Relaxed structures from a DFT study of a free-standing (110) film of 9 cation layers cut from cubic (fluorite, Fm-3m) CeO2; bare

They can include metastable forms, forms that only their symmetry keeps from distorting, and reference structures, such as a clean host or a free molecule. Many lattices were held, and may come from another functional. Learned potentials proposed many of the starting structures, and made any amorphous part.

A film (18 Ce and 36 O atoms), relaxed in r2SCAN+rVV10:
54
Lattice="5.4268 0 0 0 7.6747 0 0 0 29.3" pbc="T T F"
O 1.291 1.919 7.009
O 4.145 1.918 7.009
O 1.291 5.755 7.008
O 4.145 5.758 7.009
Ce 0.003 0.002 7.139
Ce 0.005 3.839 7.139
Ce 2.717 1.919 8.802
Ce 2.717 5.756 8.802
O 1.354 0 8.892
O 4.08 0.001 8.893
O 1.354 3.838 8.893
O 4.081 3.838 8.891
Ce 0.003 0 10.846
O 1.358 1.919 10.808
O 4.076 1.919 10.808
Ce 0.003 3.837 10.846
O 1.358 5.757 10.808
O 4.076 5.756 10.808
O 1.359 0 12.733
O 4.073 0 12.732
Ce 2.716 1.919 12.718
O 1.359 3.837 12.732
O 4.073 3.837 12.732
Ce 2.716 5.756 12.718
Ce 0.002 0 14.65
O 1.359 1.919 14.65
O 4.073 1.918 14.65
Ce 0.002 3.837 14.65
O 1.358 5.756 14.65
O 4.073 5.756 14.65
O 1.358 -0.001 16.567
O 4.072 0 16.567
Ce 2.715 1.918 16.582
O 1.358 3.837 16.567
O 4.072 3.837 16.567
Ce 2.715 5.756 16.582
O 1.357 1.918 18.491
O 4.075 1.918 18.491
Ce 0.002 3.837 18.453
O 1.357 5.756 18.491
O 4.075 5.755 18.491
Ce 0.002 7.674 18.453
O 4.078 -0.001 20.407
O 1.352 3.836 20.407
O 4.079 3.837 20.408
O 1.351 7.674 20.408
Ce 2.715 1.918 20.498
Ce 2.715 5.755 20.498
Ce 0.003 3.836 22.16
Ce 0.002 7.674 22.16
O 1.289 1.918 22.291
O 4.144 1.917 22.291
O 1.289 5.754 22.291
O 4.144 5.756 22.292
